Relaxed structures from a DFT study of interstitial Ni at the As core of the 90° Shockley partial in GaAs (F-43m)

They can include metastable forms and reference structures, such as a clean host or a free molecule. Learned potentials proposed many of the starting structures, and made any amorphous part.

The defect in the dipole's cell (As288Ga288Ni, charge -2), relaxed in r2SCAN:
577
Lattice="19.6274 -19.6999 0.0151 21.968 19.6999 -0.0305 0 0 16.0337" pbc="T T T"
Ga 22.71 -15.993 0.01
As 22.616 -13.535 0.006
As 10.969 -10.276 0.01
As 17.955 -10.266 0.006
Ga 20.276 -9.443 0.005
As 20.318 -6.984 0.008
As 27.214 -6.97 0
Ga 22.636 -6.154 0.005
Ga 29.521 -6.172 0.011
Ga 8.598 -6.113 0.013
As 36.283 -3.848 0.025
As 8.509 -3.655 0.015
As 22.753 -3.698 0.008
As 29.61 -3.722 0.02
Ga 3.819 -2.859 0.011
Ga 18.187 -2.878 0.003
Ga 25.07 -2.859 0.003
As 38.292 -0.455 -0.002
As 18.518 -0.433 0.003
As 25.32 -0.405 0.011
Ga 35.976 0.323 -0.013
Ga 1.124 0.415 0.023
Ga 20.836 0.416 -0.009
Ga 27.627 0.455 -0.01
As 35.385 2.75 -0.016
As 21.123 2.864 0
As 28.069 2.881 0.007
As 14.35 3.002 -0.009
Ga 30.469 3.648 0.044
Ga 16.633 3.746 0
Ga 23.451 3.707 0.003
As 30.553 6.13 0.021
As 16.706 6.179 0.003
As 23.571 6.163 -0.002
Ga 32.912 6.92 -0.021
Ga 19.002 6.983 -0.004
Ga 25.899 6.989 0.002
As 19.028 9.425 -0.002
As 25.941 9.449 -0.005
Ga 14.434 10.209 0.017
Ga 21.322 10.262 -0.01
Ga 28.266 10.277 0.003
As 14.417 12.639 0.049
As 21.29 12.714 -0.015
As 28.246 12.739 -0.011
Ga 16.711 13.432 0.004
Ga 23.588 13.546 -0.017
As 23.488 16 -0.025
Ga 18.881 16.785 -0.008
As 3.465 -0.409 0.078
Ga 7.913 0.405 0.055
Ga 31.925 -2.965 0.163
Ga 13.881 0.619 0.273
As 32.435 -0.596 0.577
Ga 11.638 0.614 1.304
As 34.736 -0.621 1.843
Ga 12.179 -6.055 1.939
As 12.242 -3.571 1.85
As 28.747 -0.449 1.943
As 10.958 2.936 1.895
Ga 8.698 7.026 1.944
As 16.96 -16.833 2.001
Ga 19.261 -15.993 2.01
As 19.156 -13.538 2.008
As 26.04 -13.496 1.988
Ga 14.449 -12.765 2.009
Ga 21.462 -12.715 2.007
As 14.456 -10.277 2.004
As 21.434 -10.26 2.006
As 28.306 -10.243 1.987
Ga 30.617 -9.488 1.997
Ga 9.814 -9.397 2.019
Ga 16.79 -9.445 2.012
Ga 23.737 -9.426 2.007
As 30.618 -7.064 2.002
As 16.835 -6.974 2.019
As 23.773 -6.975 2.007
As 9.83 -6.901 2.01
Ga 19.172 -6.16 2.014
Ga 26.081 -6.16 2.001
As 5.035 -3.659 2.023
As 19.298 -3.7 2.023
As 26.175 -3.706 1.999
Ga 35.149 -3.015 2.018
Ga 21.634 -2.864 2.014
Ga 28.483 -2.907 2.002
Ga 14.684 -2.814 1.98
As 21.898 -0.412 2.025
Ga 17.491 0.403 2.036
Ga 24.221 0.439 2.009
Ga 39.333 0.418 1.999
As 4.232 2.878 1.998
As 17.704 2.859 2.005
As 24.588 2.883 2.014
Ga 34.127 3.535 1.986
Ga 20.006 3.69 2.009
Ga 26.954 3.704 2.029
Ga 6.484 3.763 1.96
Ga 13.201 3.824 1.968
As 34.082 6.05 1.982
As 20.123 6.144 2.002
As 13.262 6.243 1.999
As 27.06 6.168 2.012
Ga 15.57 6.981 2.006
Ga 22.428 6.986 2.003
Ga 29.414 6.964 2.034
As 15.584 9.413 2.017
As 22.472 9.443 1.997
As 29.451 9.449 2.008
Ga 17.88 10.22 2.009
Ga 24.784 10.279 1.998
As 17.856 12.657 2.013
As 24.766 12.739 1.991
Ga 20.131 13.515 1.995
Ga 27.082 13.581 1.996
As 20.039 15.963 1.99
Ga 22.309 16.813 1.985
As 22.011 19.271 1.999
Ga 32.912 -6.289 2.096
Ga 7.354 -2.784 2.061
As 15.202 -0.403 2.062
Ga 4.661 0.431 2.065
As 31.664 2.781 2.063
As 32.892 -3.872 2.189
As 7.043 -0.33 2.202
Ga 31.043 0.378 2.319
As 11.749 -0.36 3.632
Ga 35.781 0.377 3.85
Ga 11.193 -2.75 3.911
As 38.158 -0.436 3.946
Ga 27.659 0.401 3.931
Ga 9.848 3.813 3.925
As 9.839 6.244 3.941
As 20.429 -16.822 4.016
Ga 22.72 -15.99 4.02
As 15.666 -13.552 4.009
As 22.611 -13.539 4.013
Ga 17.986 -12.724 4.012
Ga 24.902 -12.713 4.007
As 10.976 -10.268 4.018
As 17.966 -10.263 4.012
As 24.864 -10.266 4.008
Ga 27.161 -9.463 3.998
Ga 13.299 -9.396 4
Ga 20.285 -9.442 4.011
As 20.33 -6.984 4.012
As 27.166 -7.031 4.006
As 13.322 -6.904 3.981
Ga 29.477 -6.311 4.004
Ga 22.645 -6.151 4.01
Ga 15.679 -6.116 4.022
Ga 8.678 -5.999 4.021
As 29.473 -3.898 3.994
As 36.273 -3.79 4.026
As 22.767 -3.696 4.01
As 15.774 -3.648 4.034
As 8.706 -3.491 4.028
Ga 3.8 -2.867 4.018
Ga 18.156 -2.857 4.027
Ga 25.084 -2.866 4.004
As 3.47 -0.413 4.023
As 25.343 -0.413 3.996
Ga 1.156 0.426 4.008
Ga 14.045 0.395 4.048
As 28.131 2.837 4.023
As 35.411 2.828 3.977
As 14.271 2.87 3.957
As 21.129 2.867 4.016
As 7.565 3.007 3.991
Ga 16.568 3.675 4.001
Ga 23.456 3.712 4.015
Ga 37.735 3.685 3.971
As 16.676 6.126 4.006
As 30.582 6.098 4.049
As 23.581 6.173 4.007
Ga 18.976 6.948 4.005
Ga 32.931 6.933 3.993
Ga 12.131 7.028 4.002
Ga 25.909 7.008 4.009
As 19.018 9.395 4.005
As 12.129 9.454 4.007
As 25.963 9.475 4.001
Ga 14.445 10.194 4.029
Ga 21.311 10.246 4.002
Ga 28.295 10.319 4.002
As 21.287 12.699 3.997
As 28.308 12.8 3.993
Ga 16.708 13.469 4.014
Ga 23.582 13.537 3.994
As 23.479 15.989 3.989
Ga 18.882 16.811 3.983
As 18.49 -0.412 4.095
Ga 20.828 0.417 4.059
Ga 30.565 3.602 4.087
As 14.437 12.616 4.06
Ga 31.701 -3.037 4.179
Ga 8.076 0.62 4.288
As 31.171 -0.629 4.676
Ga 10.31 0.609 5.327
As 28.895 -0.6 5.786
As 34.837 -0.481 5.888
Ga 39.296 0.415 5.946
As 10.931 2.934 5.907
As 16.953 -16.831 6.016
Ga 19.26 -15.998 6.021
As 19.154 -13.541 6.021
As 26.038 -13.493 6.026
Ga 14.498 -12.713 6.013
Ga 21.461 -12.72 6.021
As 21.43 -10.263 6.019
As 14.481 -10.241 6.002
As 28.309 -10.246 6.003
Ga 30.612 -9.464 6.029
Ga 9.815 -9.394 6.021
Ga 16.812 -9.429 6.015
Ga 23.733 -9.434 6.012
As 16.856 -6.968 6.011
As 23.764 -6.984 6.016
As 30.611 -7.036 6.035
As 9.829 -6.901 6.024
Ga 19.191 -6.155 6.017
Ga 26.072 -6.184 6.014
Ga 12.176 -6.055 6.005
As 5.013 -3.686 6.012
As 19.322 -3.7 6.015
As 26.147 -3.738 6.016
As 12.229 -3.567 6.004
Ga 28.454 -3.003 5.988
Ga 21.662 -2.864 6.02
Ga 35.103 -2.946 5.995
Ga 7.318 -2.805 6.013
As 21.986 -0.417 6.032
Ga 24.313 0.437 6.023
As 4.225 2.885 6.015
As 17.675 2.858 6.015
As 24.607 2.886 6.014
Ga 13.221 3.721 5.972
Ga 19.991 3.681 6.011
Ga 26.968 3.701 6
Ga 34.233 3.669 6.014
Ga 6.489 3.767 6.02
As 20.114 6.137 6.01
As 34.146 6.141 5.998
As 13.248 6.17 5.992
As 27.067 6.168 6.008
Ga 15.553 6.948 6.011
Ga 8.703 7.016 5.964
Ga 22.42 6.98 6.006
Ga 29.413 6.984 6.022
As 15.582 9.383 6.023
As 22.468 9.436 6.004
As 29.45 9.462 6.007
Ga 17.876 10.207 6.006
Ga 24.779 10.271 6.001
As 17.86 12.648 6
As 24.759 12.726 5.996
Ga 20.132 13.523 5.997
Ga 27.07 13.564 5.989
As 20.038 15.978 5.987
Ga 22.311 16.827 5.991
As 22.017 19.287 5.98
Ga 32.915 -6.282 6.067
As 32.884 -3.853 6.122
Ga 14.637 -2.784 6.06
As 6.764 -0.394 6.095
Ga 4.487 0.424 6.059
Ga 17.299 0.414 6.085
As 31.901 2.811 6.101
As 14.91 -0.333 6.205
Ga 32.586 0.412 6.365
As 10.203 -0.383 7.635
Ga 10.82 -2.771 7.912
Ga 35.943 0.364 7.87
Ga 9.863 3.782 7.928
As 20.421 -16.823 8.032
Ga 22.711 -15.99 8.031
As 15.668 -13.542 8.024
As 22.616 -13.532 8.027
Ga 17.988 -12.717 8.028
Ga 24.898 -12.668 8.019
As 10.978 -10.254 8.029
As 17.966 -10.253 8.025
As 24.878 -10.224 8.019
Ga 13.312 -9.421 8.012
Ga 20.287 -9.434 8.025
Ga 27.184 -9.418 8.007
As 20.331 -6.974 8.027
As 27.212 -6.971 8.021
As 13.356 -6.945 7.989
Ga 29.521 -6.176 8.04
Ga 8.6 -6.111 8.03
Ga 15.705 -6.143 8.018
Ga 22.652 -6.146 8.026
As 36.26 -3.81 7.975
As 8.511 -3.654 8.033
As 15.833 -3.686 8.015
As 22.782 -3.687 8.027
As 29.582 -3.721 8.035
Ga 3.825 -2.856 8.03
Ga 18.194 -2.872 8.023
Ga 25.11 -2.852 8.025
As 18.524 -0.428 8.021
As 25.524 -0.41 7.965
As 38.253 -0.443 7.968
Ga 1.136 0.421 8.045
Ga 20.846 0.416 8.009
Ga 27.937 0.423 7.958
As 35.429 2.807 8.01
As 7.621 2.888 8
As 21.124 2.866 8.014
As 28.175 2.872 7.98
As 14.346 3.003 8.009
Ga 30.584 3.635 8.049
Ga 16.628 3.748 8.019
Ga 23.451 3.71 8.007
Ga 37.739 3.693 8.004
As 30.588 6.124 8.013
As 9.833 6.217 7.964
As 16.704 6.18 8.021
As 23.57 6.166 8.01
Ga 12.13 6.996 7.995
Ga 18.999 6.98 8.012
Ga 25.897 6.991 8.005
Ga 32.934 6.952 8.004
As 12.128 9.428 8.009
As 19.031 9.42 8.011
As 25.942 9.451 8.005
Ga 14.439 10.188 8.022
Ga 21.322 10.262 8.007
Ga 28.264 10.288 8.003
As 14.428 12.614 8.043
As 21.295 12.714 8.002
As 28.247 12.747 7.999
Ga 16.707 13.452 7.99
Ga 23.593 13.549 8.001
As 23.496 16.001 7.994
Ga 18.873 16.793 7.986
As 3.473 -0.406 8.099
Ga 7.915 0.406 8.075
Ga 31.906 -3.005 8.185
Ga 13.876 0.621 8.293
As 32.455 -0.609 8.624
Ga 11.636 0.615 9.325
As 34.757 -0.649 9.734
As 12.243 -3.568 9.869
As 10.957 2.937 9.914
As 16.959 -16.834 10.035
Ga 19.261 -15.992 10.038
As 19.156 -13.537 10.032
As 26.04 -13.493 10.008
Ga 14.455 -12.758 10.03
Ga 21.463 -12.712 10.03
As 14.461 -10.271 10.024
As 21.439 -10.256 10.027
As 28.304 -10.239 10.01
Ga 30.609 -9.475 10.026
Ga 9.817 -9.389 10.038
Ga 16.794 -9.44 10.031
Ga 23.743 -9.419 10.028
As 16.842 -6.97 10.037
As 23.785 -6.967 10.029
As 30.609 -7.046 10.04
As 9.832 -6.895 10.029
Ga 19.18 -6.155 10.032
Ga 12.181 -6.052 9.959
Ga 26.095 -6.145 10.027
As 5.035 -3.66 10.042
As 19.313 -3.695 10.038
As 26.207 -3.689 10.03
Ga 35.131 -3.069 9.992
Ga 21.654 -2.859 10.027
Ga 14.684 -2.812 9.998
As 21.964 -0.41 10.009
As 28.865 -0.433 10.037
Ga 17.49 0.406 10.05
Ga 24.321 0.43 9.963
Ga 39.299 0.413 9.992
As 4.232 2.879 10.019
As 17.704 2.863 10.021
As 24.608 2.881 9.997
Ga 34.123 3.552 10.015
Ga 20.006 3.693 10.021
Ga 26.971 3.695 9.993
Ga 6.484 3.765 9.979
Ga 13.2 3.825 9.987
As 20.122 6.147 10.018
As 34.091 6.063 10.003
As 13.262 6.243 10.018
As 27.068 6.164 9.998
Ga 8.697 7.029 9.965
Ga 15.569 6.982 10.025
Ga 22.428 6.987 10.016
Ga 29.408 6.998 10.003
As 15.583 9.412 10.033
As 22.472 9.444 10.014
As 29.448 9.473 10.002
Ga 17.878 10.221 10.011
Ga 24.785 10.279 10.011
As 17.853 12.658 9.999
As 24.767 12.738 10.008
Ga 20.128 13.517 10.003
Ga 27.082 13.581 10.012
As 20.032 15.966 9.988
Ga 22.302 16.816 9.991
As 21.988 19.272 9.998
Ga 32.922 -6.34 10.083
Ga 28.523 -2.884 10.054
Ga 7.354 -2.784 10.08
As 15.202 -0.401 10.078
Ga 4.661 0.432 10.087
As 31.668 2.835 10.108
As 32.9 -3.941 10.167
As 7.044 -0.33 10.221
Ga 31.154 0.433 10.42
As 11.75 -0.359 11.651
Ga 11.193 -2.749 11.929
As 38.125 -0.451 11.926
Ga 35.702 0.312 11.896
Ga 9.849 3.813 11.943
As 20.431 -16.824 12.037
Ga 22.721 -15.987 12.04
As 15.643 -13.582 12.032
As 22.616 -13.533 12.033
Ga 17.967 -12.74 12.034
Ga 24.908 -12.699 12.026
As 10.977 -10.27 12.038
As 17.959 -10.276 12.03
As 24.879 -10.247 12.028
Ga 13.297 -9.399 12.021
Ga 20.28 -9.446 12.031
Ga 27.177 -9.426 12.02
As 20.331 -6.987 12.03
As 27.201 -6.983 12.032
As 13.323 -6.906 11.999
Ga 29.508 -6.2 12.046
Ga 15.678 -6.117 12.039
Ga 22.647 -6.147 12.03
Ga 8.677 -5.999 12.04
As 36.283 -3.829 12.003
As 22.779 -3.692 12.029
As 15.777 -3.649 12.048
As 8.705 -3.49 12.047
Ga 3.792 -2.87 12.034
Ga 18.159 -2.856 12.037
Ga 25.1 -2.856 12.03
As 3.454 -0.415 12.035
As 25.351 -0.402 11.999
Ga 1.133 0.42 12.017
Ga 20.852 0.415 12.04
Ga 27.659 0.456 11.967
As 35.353 2.764 12.003
As 14.274 2.87 11.974
As 21.138 2.866 12.02
As 28.091 2.891 12.019
As 7.566 3.007 12.008
Ga 37.69 3.649 12.004
Ga 16.57 3.679 12.019
Ga 23.467 3.705 12.011
As 16.676 6.132 12.026
As 9.84 6.244 11.959
As 23.586 6.167 12.013
As 30.549 6.197 12.027
Ga 32.924 6.93 12.018
Ga 12.131 7.029 12.019
Ga 18.977 6.954 12.021
Ga 25.915 6.999 12.009
As 19.014 9.403 12.018
As 12.129 9.454 12.024
As 25.965 9.469 12.01
Ga 14.443 10.196 12.047
Ga 21.309 10.248 12.017
Ga 28.294 10.317 12.013
As 21.279 12.702 12.012
As 28.307 12.799 12.009
Ga 16.71 13.444 12.006
Ga 23.576 13.536 12.009
As 23.468 15.989 12.002
Ga 18.876 16.803 11.983
As 29.575 -3.761 12.056
As 18.506 -0.412 12.094
Ga 14.047 0.396 12.065
Ga 30.472 3.744 12.061
As 14.433 12.614 12.076
Ga 31.854 -2.939 12.155
As 32.366 -0.578 12.242
Ga 8.075 0.619 12.307
Ga 10.31 0.609 13.345
As 10.934 2.933 13.923
As 16.935 -16.851 14.033
Ga 19.244 -16.009 14.037
As 19.147 -13.55 14.038
As 26.04 -13.491 14.043
Ga 14.431 -12.782 14.031
Ga 21.456 -12.721 14.037
As 14.452 -10.289 14.019
As 21.432 -10.263 14.036
As 28.312 -10.24 14.019
Ga 16.787 -9.458 14.031
Ga 30.613 -9.453 14.04
Ga 9.814 -9.396 14.04
Ga 23.736 -9.424 14.029
As 16.842 -6.989 14.026
As 23.774 -6.971 14.035
As 30.624 -7.025 14.049
As 9.828 -6.902 14.041
Ga 19.178 -6.167 14.031
Ga 12.175 -6.057 14.022
Ga 26.082 -6.149 14.034
As 5.008 -3.692 14.028
As 19.311 -3.71 14.027
As 26.187 -3.697 14.043
As 12.23 -3.568 14.02
Ga 35.209 -3.031 14.035
Ga 21.648 -2.871 14.029
Ga 28.502 -2.896 14.049
Ga 7.312 -2.806 14.029
As 35.068 -0.627 14.016
As 21.958 -0.422 14.034
As 28.629 -0.434 14.011
Ga 24.27 0.44 14.017
Ga 30.862 0.418 14.021
Ga 39.254 0.389 13.961
As 31.577 2.818 14.048
As 4.228 2.884 14.031
As 17.683 2.858 14.029
As 24.587 2.887 14.027
Ga 34.064 3.468 14.027
Ga 13.224 3.72 13.987
Ga 20.001 3.68 14.022
Ga 26.936 3.72 14.024
Ga 6.49 3.768 14.036
As 34.072 6.012 14.015
As 20.118 6.138 14.024
As 13.251 6.168 14.006
As 27.055 6.18 14.026
Ga 8.704 7.021 13.98
Ga 15.552 6.957 14.031
Ga 22.428 6.975 14.019
Ga 29.398 7 14.047
As 15.577 9.394 14.048
As 22.468 9.432 14.019
As 29.443 9.474 14.029
Ga 17.874 10.213 14.024
Ga 24.781 10.263 14.016
As 17.849 12.652 14.02
As 24.755 12.721 14.011
Ga 20.122 13.524 14.014
Ga 27.068 13.556 14.008
As 20.022 15.977 14.003
Ga 22.297 16.824 14.005
As 21.993 19.283 13.99
Ga 32.923 -6.254 14.09
As 32.934 -3.839 14.143
Ga 14.639 -2.785 14.074
As 6.757 -0.396 14.109
Ga 4.478 0.421 14.071
Ga 17.312 0.414 14.091
As 14.919 -0.333 14.216
Ni 32.905 -0.294 14.498
As 10.202 -0.384 15.65
Ga 10.819 -2.772 15.927
Ga 9.864 3.782 15.942
As 20.421 -16.828 16.043
As 15.648 -13.564 16.036
Ga 17.971 -12.73 16.04
Ga 24.898 -12.668 16.034
As 24.878 -10.225 16.034
Ga 13.3 -9.436 16.024
Ga 27.183 -9.416 16.022
As 13.35 -6.957 16.003
Ga 15.698 -6.151 16.032
As 15.828 -3.693 16.029
As 7.623 2.887 16.015
Ga 37.692 3.671 16.006
As 9.835 6.216 15.978
Ga 12.133 6.994 16.007
As 12.132 9.423 16.015
